Relaxed surfaces of Th2SnO5 (P4/nmm)

Miller indices refer to the conventional cell with roughly a = 3.9 Å, c = 16.0 Å. A slab's termination, or an adsorbate's site, needn't be the most stable one. Unless it was free, the lattice is the bulk crystal's, which may come from another functional.

A (001) slab (10 O, 2 Sn and 4 Th atoms), relaxed in r2SCAN:
16
Lattice="3.9471 0 0 0 3.9471 0 0 0 29.0324" pbc="T T F"
Sn 1.974 0 7.802
O 0 0 8.903
O 1.974 1.974 8.903
Th 0 1.974 10.305
O 0 0 11.709
O 1.974 1.974 11.709
Th 1.974 0 13.113
O 0 0 14.516
O 1.974 1.974 14.516
Th 0 1.974 15.92
O 0 0 17.324
O 1.974 1.974 17.324
Th 1.974 0 18.728
O 0 0 20.13
O 1.974 1.974 20.13
Sn 0 1.974 21.231

A (103) slab (40 O, 8 Sn and 16 Th atoms), relaxed in r2SCAN:
64
Lattice="3.9471 0 0 0 19.9551 0 0 0 27.0471" pbc="T T F"
O 0 8.676 7.88
O 1.974 11.991 7.941
O 0 1.885 8.101
O 0 15.326 8.08
O 1.974 18.651 8.197
Sn 0 6.621 8.526
Th 1.974 9.73 8.632
Sn 1.974 2.741 8.762
Th 0 13.072 8.781
Th 1.974 16.396 8.92
Th 0 19.709 8.99
O 1.974 7.37 9.308
O 0 10.829 9.521
O 1.974 14.159 9.665
O 0 17.494 9.789
O 1.974 0.942 9.867
O 0 6.111 10.891
O 1.974 9.577 10.982
O 0 13.002 11.182
O 1.974 16.375 11.319
O 0 19.756 11.389
Th 1.974 7.234 11.683
Sn 0 4.089 11.753
Th 0 10.673 11.882
Sn 1.974 0.678 12.079
Th 1.974 14.08 12.065
Th 0 17.479 12.196
O 1.974 4.909 12.426
O 0 8.369 12.559
O 1.974 11.77 12.74
O 0 15.199 12.927
O 1.974 18.605 13.036
O 0 3.739 14.011
O 1.974 7.144 14.12
O 0 10.574 14.307
O 1.974 13.975 14.488
O 0 17.434 14.621
Th 1.974 4.864 14.851
Sn 0 1.71 14.968
Th 0 8.263 14.982
Th 1.974 11.67 15.165
Sn 1.974 18.255 15.294
Th 0 15.11 15.364
O 1.974 2.587 15.658
O 0 5.969 15.728
O 1.974 9.341 15.865
O 0 12.767 16.065
O 1.974 16.233 16.156
O 0 1.447 17.18
O 1.974 4.85 17.258
O 0 8.184 17.382
O 1.974 11.515 17.526
O 0 14.973 17.739
Th 1.974 2.635 18.057
Th 0 5.948 18.127
Th 1.974 9.271 18.266
Sn 0 19.602 18.285
Th 0 12.614 18.415
Sn 1.974 15.723 18.521
O 0 3.693 18.85
O 1.974 0.503 18.946
O 1.974 7.017 18.967
O 0 10.353 19.106
O 1.974 13.668 19.167

A (102) slab (30 O, 6 Sn and 12 Th atoms), relaxed in r2SCAN:
48
Lattice="3.9471 0 0 0 17.8971 0 0 0 26.9526" pbc="T T F"
O 1.974 11.019 7.836
O 0 7.832 8.427
Th 0 12.246 8.563
Th 1.974 8.976 8.958
O 1.974 13.446 9.043
Sn 0 5.928 9.482
O 0 10.28 9.632
O 0 1.413 9.857
O 1.974 6.828 10.073
Sn 1.974 2.361 10.388
O 1.974 16.236 10.473
O 0 12.723 10.805
Th 0 17.346 11.065
O 1.974 9.32 11.296
Th 1.974 14.031 11.363
O 1.974 0.777 11.782
O 0 5.941 11.822
Th 0 10.569 12.012
O 0 15.188 12.103
Th 1.974 7.197 12.44
O 1.974 11.813 12.576
Sn 0 4.085 12.968
O 0 8.438 13.094
O 0 17.706 13.412
O 1.974 5.03 13.541
O 1.974 14.298 13.858
Sn 1.974 0.754 13.984
O 0 10.924 14.376
Th 0 15.54 14.513
O 1.974 7.549 14.849
Th 1.974 12.168 14.94
O 1.974 16.796 15.13
O 0 4.062 15.171
Th 0 8.706 15.59
O 0 13.417 15.656
Th 1.974 5.39 15.887
O 1.974 10.013 16.148
O 0 6.501 16.479
Sn 0 2.478 16.565
O 0 15.908 16.88
O 1.974 3.426 17.096
O 1.974 12.457 17.321
Sn 1.974 16.809 17.471
O 0 9.291 17.91
Th 0 13.761 17.995
Th 1.974 10.491 18.389
O 1.974 14.904 18.525
O 0 11.717 19.117

A (101) slab (30 O, 6 Sn and 12 Th atoms), relaxed in r2SCAN:
48
Lattice="3.9471 0 0 0 16.5399 0 0 0 26.5427" pbc="T T F"
O 1.974 12.334 7.86
O 0 4.367 7.965
Sn 1.974 5.409 8.278
Th 0 13.697 8.29
O 1.974 14.975 8.481
O 1.974 1.486 9.249
O 0 9.361 9.176
Th 1.974 10.599 9.412
Th 0 2.708 9.573
O 0 12.021 9.773
O 1.974 4.161 9.962
O 0 14.667 10.364
Sn 0 7.756 10.63
Th 1.974 16.075 10.607
O 1.974 8.74 10.976
O 0 0.823 11.068
O 1.974 11.453 11.61
O 0 3.561 11.78
Th 0 12.839 12.028
Sn 1.974 4.65 12.125
O 1.974 14.176 12.295
O 0 8.285 12.852
O 1.974 0.356 12.978
Th 1.974 9.644 13.21
Th 0 1.716 13.333
O 0 11.003 13.565
O 1.974 3.074 13.691
O 0 13.723 14.247
Sn 0 6.709 14.418
Th 1.974 15.06 14.514
O 1.974 7.798 14.763
O 0 16.446 14.933
O 1.974 10.536 15.475
O 0 2.619 15.567
Sn 1.974 3.603 15.913
Th 0 11.824 15.936
O 1.974 13.232 16.179
O 0 7.198 16.581
O 1.974 15.878 16.769
Th 1.974 8.651 16.97
Th 0 0.76 17.131
O 0 9.873 17.294
O 1.974 1.998 17.367
O 0 12.924 18.061
Sn 0 5.95 18.264
Th 1.974 14.202 18.253
O 1.974 6.992 18.578
O 0 15.565 18.683

A (203) slab (60 O, 12 Sn and 24 Th atoms), relaxed in r2SCAN:
96
Lattice="3.9471 0 0 0 34.237 0 0 0 26.8208" pbc="T T F"
O 1.974 11.702 7.846
O 1.974 0.478 7.998
Th 0 13.003 8.434
Sn 0 24.474 8.414
Th 0 1.748 8.593
O 1.974 25.453 8.655
O 0 8.599 8.791
O 1.974 14.251 8.772
O 0 20.216 8.946
O 0 31.57 8.861
O 1.974 2.97 8.99
Th 1.974 9.796 9.191
Sn 1.974 21.199 9.386
Th 1.974 32.804 9.356
O 0 11.168 9.714
O 1.974 28.396 9.696
O 1.974 17.194 9.884
O 0 34.159 9.87
Sn 0 6.826 10.063
Th 0 29.584 10.167
Th 0 18.365 10.351
O 1.974 7.783 10.532
O 0 24.87 10.494
O 0 13.73 10.606
O 1.974 30.911 10.72
O 0 2.48 10.795
Th 1.974 26.304 10.832
O 1.974 19.763 10.898
Th 1.974 15.096 11.011
Sn 1.974 3.55 11.071
O 0 27.52 11.429
O 1.974 10.398 11.475
O 0 16.327 11.614
O 1.974 33.477 11.666
Sn 0 23.194 11.947
Th 0 11.721 12.048
Th 0 0.534 12.244
O 1.974 24.215 12.28
O 0 7.101 12.354
O 1.974 13.022 12.467
O 0 30.131 12.471
O 0 18.968 12.636
O 1.974 1.846 12.691
Th 1.974 8.412 12.85
Th 1.974 31.474 13.033
Sn 1.974 20 13.117
O 1.974 26.853 13.284
O 0 9.722 13.362
O 1.974 15.642 13.458
O 0 32.748 13.537
Sn 0 5.363 13.704
Th 0 28.126 13.788
Th 0 16.951 13.971
O 0 23.517 14.13
O 1.974 6.396 14.185
O 1.974 29.469 14.35
O 0 12.341 14.354
O 0 1.149 14.541
O 1.974 18.262 14.467
Th 1.974 24.829 14.577
Th 1.974 13.642 14.773
Sn 1.974 2.169 14.874
O 1.974 9.036 15.206
O 0 26.123 15.155
O 0 14.965 15.345
O 1.974 32.08 15.392
Th 0 10.267 15.81
Sn 0 21.813 15.75
O 0 5.6 15.922
O 1.974 22.883 16.025
Th 0 33.297 15.989
O 0 28.689 16.101
O 1.974 11.634 16.215
O 1.974 0.493 16.327
O 0 17.58 16.289
Th 1.974 6.998 16.47
Th 1.974 30.017 16.654
Sn 1.974 18.537 16.758
O 0 8.17 16.937
O 1.974 25.441 16.951
O 1.974 14.195 17.106
O 0 31.204 17.124
Sn 0 4.165 17.435
Th 0 26.797 17.465
Th 0 15.567 17.63
O 0 22.394 17.831
O 1.974 5.148 17.875
O 0 11.112 18.049
O 1.974 16.764 18.03
O 1.974 28.03 17.96
Th 1.974 23.615 18.228
O 0 34.148 18.166
Sn 1.974 0.889 18.406
Th 1.974 12.36 18.387
O 0 24.885 18.823
O 0 13.661 18.975

A (203) slab (60 O, 12 Sn and 24 Th atoms), relaxed in r2SCAN:
96
Lattice="3.9471 0 0 0 34.237 0 0 0 26.9097" pbc="T T F"
O 0 9.873 7.889
O 0 21.508 8.007
O 0 32.715 7.981
Th 1.974 11.113 8.385
Sn 1.974 22.51 8.42
Th 1.974 34.017 8.57
O 0 12.399 8.708
O 1.974 29.575 8.84
O 0 1.009 8.911
O 1.974 18.47 8.976
Sn 0 8.166 9.181
Th 0 30.824 9.328
Th 0 19.709 9.458
O 1.974 9.187 9.648
O 0 15.298 9.799
O 0 26.381 9.752
O 1.974 32.175 9.853
O 0 3.919 10.048
O 1.974 21.094 9.974
Th 1.974 27.608 10.166
Th 1.974 16.496 10.279
Sn 1.974 4.824 10.518
O 1.974 11.807 10.532
O 1.974 0.526 10.749
O 0 28.914 10.695
O 0 17.811 10.829
Th 0 13.215 10.924
Sn 0 24.616 10.969
Th 0 1.868 11.153
O 0 8.501 11.478
O 1.974 14.429 11.535
O 1.974 25.537 11.456
O 0 31.474 11.642
O 0 20.397 11.75
O 1.974 3.138 11.813
Th 1.974 9.811 11.98
Sn 1.974 21.414 12.19
Th 1.974 32.767 12.209
O 0 11.145 12.406
O 1.974 28.147 12.449
O 1.974 17.047 12.581
O 0 34.087 12.619
Sn 0 6.831 12.892
Th 0 29.486 13.019
Th 0 18.405 13.129
O 1.974 7.821 13.325
O 0 24.845 13.296
O 0 13.773 13.392
O 1.974 30.757 13.517
O 0 2.472 13.585
O 1.974 19.684 13.614
Th 1.974 26.124 13.78
Th 1.974 15.044 13.89
Sn 1.974 3.462 14.018
O 1.974 10.443 14.29
O 0 27.482 14.329
O 0 16.383 14.461
O 1.974 33.385 14.504
Th 0 11.762 14.701
Sn 0 23.115 14.719
Th 0 0.482 14.93
O 0 7.155 15.096
O 1.974 24.132 15.16
O 1.974 13.055 15.268
O 1.974 1.792 15.431
O 0 30.1 15.375
O 0 18.992 15.453
Th 1.974 8.425 15.756
Sn 1.974 19.913 15.941
Th 1.974 31.315 15.986
O 1.974 26.718 16.08
O 0 9.767 16.161
O 1.974 15.616 16.215
Sn 0 5.469 16.392
O 0 32.723 16.378
Th 0 28.033 16.631
Th 0 16.922 16.743
O 1.974 6.373 16.862
O 0 23.436 16.935
O 0 12.355 17.056
O 1.974 29.231 17.111
O 1.974 18.149 17.158
O 0 1.106 17.262
Th 1.974 24.82 17.452
Th 1.974 13.705 17.582
Sn 1.974 2.127 17.728
O 0 26.059 17.934
O 1.974 9.283 17.999
O 0 14.954 18.07
O 1.974 32.13 18.202
Th 0 10.513 18.34
Sn 0 22.02 18.49
Th 0 33.417 18.525
O 1.974 11.814 18.929
O 1.974 23.021 18.902
O 1.974 0.419 19.021
